Relaxed structures from a DFT study of Hf in place of Ga at the 180° domain wall on (10-10) in wurtzite GaN

They can include metastable forms and reference structures, such as a clean host or a free molecule. Learned potentials proposed many of the starting structures, and made any amorphous part.

The defect with the wall at one place (Ga107HfN108, charge +1), relaxed in r2SCAN+rVV10:
216
Lattice="10.3488 0 0 0 9.5308 0 0.0003 1.5883 24.8542" pbc="T T T"
N 2.862 2.294 0.972
Ga 4.84 2.295 0.979
N 8.035 2.294 0.971
Ga 10.014 2.294 0.976
N 2.862 5.472 0.972
Ga 4.84 5.472 0.979
N 8.035 5.472 0.971
Ga 10.014 5.473 0.976
N 2.862 8.649 0.973
Ga 4.841 8.649 0.979
N 8.035 8.649 0.972
Ga 10.015 8.648 0.978
Ga 2.234 0.706 1.847
Ga 7.408 0.706 1.846
Ga 2.234 3.883 1.845
Ga 7.408 3.883 1.844
Ga 2.234 7.06 1.847
Ga 7.408 7.06 1.846
N 0.294 0.706 1.863
N 5.468 0.706 1.866
N 0.294 3.883 1.859
N 5.468 3.883 1.865
N 0.294 7.06 1.863
N 5.468 7.06 1.866
N 2.872 0.707 3.694
Ga 4.816 0.706 3.697
N 8.046 0.707 3.693
Ga 9.991 0.707 3.692
N 2.872 3.883 3.691
Ga 4.817 3.883 3.695
N 8.046 3.883 3.691
Ga 9.99 3.883 3.687
N 2.872 7.06 3.694
Ga 4.816 7.06 3.697
N 8.046 7.06 3.694
Ga 9.991 7.06 3.692
N 0.286 2.297 4.601
Ga 2.235 2.296 4.597
N 5.459 2.295 4.61
Ga 7.407 2.296 4.597
N 0.286 5.469 4.601
Ga 2.235 5.47 4.597
N 5.459 5.471 4.61
Ga 7.408 5.471 4.597
N 0.285 8.649 4.604
Ga 2.235 8.649 4.598
N 5.459 8.649 4.611
Ga 7.408 8.649 4.598
N 2.871 2.298 6.441
Ga 4.819 2.297 6.436
N 8.044 2.297 6.442
Ga 9.991 2.304 6.422
N 2.871 5.469 6.441
Ga 4.819 5.47 6.436
N 8.044 5.47 6.442
Ga 9.991 5.463 6.422
N 2.869 8.649 6.444
Ga 4.818 8.649 6.438
N 8.044 8.649 6.443
Ga 9.992 8.649 6.425
N 0.283 0.714 7.336
Ga 2.233 0.711 7.341
Ga 7.401 0.709 7.34
Ga 7.403 3.883 7.349
N 0.283 7.053 7.336
Ga 2.233 7.056 7.341
Ga 7.401 7.058 7.34
N 5.455 0.707 7.36
N 0.282 3.883 7.36
Ga 2.232 3.883 7.351
N 5.455 3.883 7.364
N 5.455 7.06 7.36
Ga 9.985 0.737 9.14
Ga 9.985 7.03 9.14
N 2.869 0.717 9.188
Ga 4.817 0.717 9.185
N 8.038 0.706 9.192
N 2.864 3.883 9.198
Ga 4.816 3.883 9.191
N 8.043 3.883 9.194
Ga 9.991 3.883 9.184
N 2.869 7.05 9.188
Ga 4.817 7.049 9.185
N 8.038 7.061 9.192
N 0.304 8.649 10.018
N 0.274 2.291 10.117
Ga 2.225 2.297 10.103
N 5.452 2.296 10.116
Ga 7.395 2.299 10.096
N 0.274 5.476 10.117
Ga 2.225 5.469 10.103
N 5.453 5.471 10.116
Ga 7.395 5.468 10.096
Ga 2.268 8.649 10.065
N 5.427 8.649 10.114
Ga 7.36 8.649 10.065
N 2.877 2.303 11.942
N 8.045 2.293 11.94
N 2.877 5.464 11.942
N 8.046 5.473 11.94
N 2.829 8.649 11.948
N 7.985 8.649 11.942
Ga 4.817 2.305 11.954
Ga 9.983 2.336 11.956
Ga 9.983 5.431 11.956
Ga 4.817 5.461 11.954
Ga 4.802 8.649 11.96
Hf 10.024 8.648 11.957
Ga 2.255 3.883 12.844
N 5.445 3.883 12.846
Ga 7.419 3.883 12.837
Ga 7.377 7.033 12.843
Ga 7.377 10.264 12.843
N 0.274 3.883 12.853
N 0.295 6.982 12.898
Ga 2.304 7.031 12.87
N 5.41 7.058 12.851
N 5.41 10.239 12.851
N 0.294 10.315 12.898
Ga 2.304 10.266 12.87
Ga 0.343 3.883 14.804
N 2.32 3.883 14.78
Ga 5.519 3.883 14.795
N 7.5 3.883 14.773
N 2.34 7.059 14.796
Ga 5.506 7.059 14.805
N 7.489 7.059 14.772
N 2.34 10.238 14.796
Ga 5.507 10.239 14.805
N 7.49 10.238 14.772
Ga 0.374 7.037 14.852
Ga 0.374 10.26 14.852
Ga 2.956 2.306 15.681
N 4.891 2.299 15.679
Ga 8.118 2.296 15.666
N 10.061 2.304 15.693
Ga 2.956 5.461 15.681
N 4.891 5.467 15.679
Ga 8.118 5.471 15.666
N 10.061 5.462 15.693
Ga 2.961 8.649 15.687
N 4.893 8.649 15.682
Ga 8.119 8.649 15.661
N 10.068 8.649 15.668
Ga 0.364 2.301 17.537
N 2.309 2.296 17.509
Ga 5.541 2.296 17.525
N 7.485 2.295 17.501
Ga 0.364 5.465 17.537
N 2.309 5.47 17.509
Ga 5.54 5.47 17.525
N 7.485 5.472 17.501
Ga 0.362 8.649 17.53
N 2.308 8.649 17.509
Ga 5.543 8.649 17.526
N 7.489 8.649 17.497
Ga 2.948 3.883 18.432
N 4.896 3.883 18.424
Ga 8.118 3.883 18.425
N 10.067 3.883 18.434
Ga 2.947 7.059 18.429
N 4.896 7.06 18.421
Ga 8.12 7.06 18.422
N 10.069 7.06 18.423
Ga 2.947 10.238 18.429
N 4.896 10.237 18.421
Ga 8.12 10.237 18.422
N 10.069 10.237 18.423
Ga 0.358 3.883 20.273
N 2.307 3.883 20.259
Ga 5.532 3.883 20.267
N 7.481 3.883 20.254
Ga 0.358 7.061 20.267
N 2.307 7.06 20.256
Ga 5.532 7.06 20.265
N 7.481 7.06 20.252
Ga 0.358 10.237 20.267
N 2.307 10.237 20.256
Ga 5.532 10.237 20.265
N 7.481 10.237 20.252
Ga 2.95 2.294 21.169
N 4.895 2.294 21.172
Ga 8.123 2.294 21.166
N 10.069 2.293 21.173
Ga 2.95 5.472 21.169
N 4.895 5.472 21.172
Ga 8.123 5.472 21.166
N 10.069 5.473 21.173
Ga 2.95 8.649 21.168
N 4.895 8.649 21.171
Ga 8.124 8.649 21.165
N 10.069 8.649 21.171
Ga 0.358 2.294 23.018
N 2.298 2.294 23.001
Ga 5.533 2.294 23.017
N 7.473 2.294 22.998
Ga 0.358 5.472 23.018
N 2.298 5.472 23.001
Ga 5.533 5.472 23.017
N 7.473 5.472 22.998
Ga 0.358 8.649 23.017
N 2.298 8.649 23
Ga 5.533 8.649 23.017
N 7.473 8.649 22.998
Ga 2.927 3.883 23.885
N 4.906 3.883 23.893
Ga 8.101 3.883 23.883
N 10.08 3.883 23.891
Ga 2.927 7.061 23.885
N 4.906 7.06 23.893
Ga 8.101 7.06 23.883
N 10.079 7.061 23.891
Ga 2.927 10.237 23.886
N 4.906 10.237 23.893
Ga 8.101 10.237 23.884
N 10.08 10.236 23.892

The defect with the wall at one place (Ga107HfN108, charge +1), relaxed in r2SCAN+rVV10:
216
Lattice="10.3488 0 0 0 9.5308 0 0.0003 1.5883 24.8542" pbc="T T T"
N 2.863 2.294 0.971
Ga 4.841 2.295 0.979
N 8.036 2.295 0.971
Ga 10.015 2.294 0.976
N 2.863 5.472 0.971
Ga 4.841 5.472 0.979
N 8.036 5.472 0.971
Ga 10.015 5.473 0.977
N 2.863 8.649 0.972
Ga 4.842 8.649 0.979
N 8.036 8.649 0.972
Ga 10.015 8.648 0.978
Ga 2.235 0.706 1.846
Ga 7.409 0.706 1.846
Ga 2.235 3.883 1.844
Ga 7.409 3.883 1.844
Ga 2.235 7.06 1.846
Ga 7.409 7.06 1.846
N 0.295 0.706 1.863
N 5.469 0.706 1.866
N 0.295 3.883 1.859
N 5.469 3.883 1.864
N 0.295 7.06 1.863
N 5.469 7.06 1.866
N 2.871 0.707 3.693
Ga 4.816 0.706 3.696
N 8.045 0.707 3.694
Ga 9.99 0.707 3.692
N 2.872 3.883 3.691
Ga 4.816 3.883 3.695
N 8.045 3.883 3.692
Ga 9.99 3.883 3.687
N 2.871 7.06 3.693
Ga 4.816 7.06 3.696
N 8.045 7.06 3.694
Ga 9.99 7.06 3.692
N 0.285 2.297 4.602
Ga 2.235 2.296 4.597
N 5.458 2.295 4.61
Ga 7.407 2.296 4.598
N 0.285 5.469 4.602
Ga 2.235 5.47 4.597
N 5.458 5.471 4.61
Ga 7.407 5.471 4.598
N 0.285 8.649 4.604
Ga 2.234 8.649 4.598
N 5.458 8.649 4.611
Ga 7.407 8.649 4.598
N 2.869 2.298 6.44
Ga 4.817 2.297 6.436
N 8.043 2.297 6.443
Ga 9.99 2.304 6.422
N 2.869 5.469 6.44
Ga 4.817 5.47 6.436
N 8.043 5.47 6.443
Ga 9.99 5.463 6.422
N 2.867 8.649 6.444
Ga 4.816 8.649 6.437
N 8.043 8.649 6.444
Ga 9.99 8.649 6.426
N 0.282 0.714 7.337
Ga 2.232 0.711 7.341
Ga 7.4 0.709 7.343
N 0.282 7.053 7.337
Ga 2.232 7.056 7.341
Ga 7.4 7.058 7.343
N 5.454 0.707 7.36
N 0.28 3.883 7.36
Ga 2.231 3.883 7.35
N 5.454 3.883 7.363
Ga 7.402 3.883 7.352
N 5.454 7.06 7.359
Ga 9.981 0.737 9.14
Ga 9.982 7.03 9.139
N 2.867 0.717 9.187
Ga 4.815 0.717 9.183
N 8.036 0.706 9.194
N 2.862 3.883 9.195
Ga 4.813 3.883 9.188
N 8.041 3.883 9.196
Ga 9.988 3.883 9.182
N 2.867 7.049 9.186
Ga 4.815 7.049 9.183
N 8.036 7.061 9.194
N 0.303 8.649 10.019
N 0.273 2.291 10.117
Ga 2.227 2.298 10.107
N 5.452 2.296 10.115
Ga 7.397 2.299 10.106
N 0.273 5.475 10.117
Ga 2.227 5.468 10.107
N 5.452 5.47 10.115
Ga 7.397 5.468 10.106
Ga 2.27 8.649 10.068
N 5.426 8.649 10.113
Ga 7.363 8.649 10.076
N 2.868 2.304 11.944
Ga 4.816 2.304 11.946
N 8.035 2.293 11.949
Ga 9.982 2.337 11.95
Ga 9.982 5.43 11.95
N 2.868 5.462 11.944
Ga 4.816 5.462 11.946
N 8.036 5.473 11.949
N 2.818 8.649 11.949
N 7.984 8.649 11.949
Ga 4.801 8.649 11.952
Hf 10.026 8.648 11.953
N 0.281 3.883 12.882
Ga 2.229 3.883 12.87
N 5.452 3.883 12.872
Ga 7.392 3.883 12.869
N 0.307 6.983 12.923
Ga 2.27 7.027 12.886
Ga 7.359 7.034 12.88
N 5.426 7.059 12.872
N 5.426 10.238 12.872
N 0.306 10.314 12.922
Ga 2.27 10.27 12.886
Ga 7.359 10.264 12.88
N 2.876 3.883 14.701
Ga 4.818 3.883 14.722
N 8.052 3.883 14.697
Ga 9.991 3.883 14.733
N 2.879 7.057 14.715
Ga 4.819 7.058 14.735
N 8.048 7.059 14.697
N 2.879 10.24 14.715
Ga 4.819 10.239 14.735
N 8.048 10.239 14.697
Ga 9.985 7.036 14.78
Ga 9.985 10.261 14.78
N 0.274 2.308 15.621
Ga 2.255 2.301 15.607
N 5.447 2.297 15.598
Ga 7.422 2.301 15.598
N 0.274 5.458 15.621
Ga 2.255 5.465 15.607
N 5.447 5.469 15.598
Ga 7.422 5.466 15.598
N 0.269 8.649 15.599
Ga 2.254 8.649 15.601
N 5.448 8.649 15.598
Ga 7.422 8.649 15.597
N 2.326 2.296 17.538
N 7.498 2.295 17.53
N 2.326 5.47 17.538
N 7.498 5.471 17.53
N 2.323 8.649 17.532
N 7.5 8.649 17.528
Ga 0.348 2.3 17.568
Ga 5.518 2.295 17.55
Ga 0.348 5.466 17.568
Ga 5.518 5.471 17.55
Ga 0.347 8.648 17.559
Ga 5.519 8.649 17.551
Ga 2.954 3.883 18.423
N 4.892 3.883 18.428
Ga 8.123 3.883 18.418
N 10.063 3.883 18.44
Ga 2.952 7.06 18.419
N 4.891 7.06 18.425
Ga 8.124 7.06 18.416
N 10.065 7.06 18.428
Ga 2.952 10.237 18.419
N 4.891 10.237 18.425
Ga 8.124 10.237 18.416
N 10.065 10.237 18.428
Ga 0.366 3.883 20.28
N 2.312 3.883 20.258
Ga 5.54 3.883 20.273
N 7.486 3.883 20.254
Ga 0.365 7.061 20.275
N 2.312 7.061 20.254
Ga 5.54 7.06 20.271
N 7.486 7.06 20.252
Ga 0.365 10.236 20.274
N 2.312 10.236 20.254
Ga 5.54 10.237 20.271
N 7.486 10.237 20.252
Ga 2.953 2.294 21.166
N 4.899 2.294 21.171
Ga 8.126 2.294 21.164
N 10.072 2.293 21.174
Ga 2.953 5.472 21.166
N 4.898 5.472 21.171
Ga 8.126 5.472 21.164
N 10.072 5.473 21.174
Ga 2.953 8.649 21.165
N 4.899 8.649 21.171
Ga 8.126 8.649 21.164
N 10.072 8.649 21.172
Ga 0.362 2.294 23.02
N 2.301 2.294 23
Ga 5.536 2.294 23.018
N 7.476 2.294 22.998
Ga 0.362 5.472 23.02
N 2.301 5.472 23
Ga 5.536 5.472 23.018
N 7.476 5.472 22.998
Ga 0.362 8.649 23.018
N 2.301 8.649 22.999
Ga 5.536 8.649 23.018
N 7.476 8.649 22.998
Ga 2.929 3.883 23.884
N 4.908 3.883 23.892
Ga 8.103 3.883 23.883
N 10.082 3.883 23.891
Ga 2.929 7.06 23.884
N 4.908 7.06 23.892
Ga 8.103 7.06 23.883
N 10.082 7.061 23.892
Ga 2.929 10.237 23.884
N 4.908 10.237 23.893
Ga 8.103 10.237 23.884
N 10.082 10.236 23.893
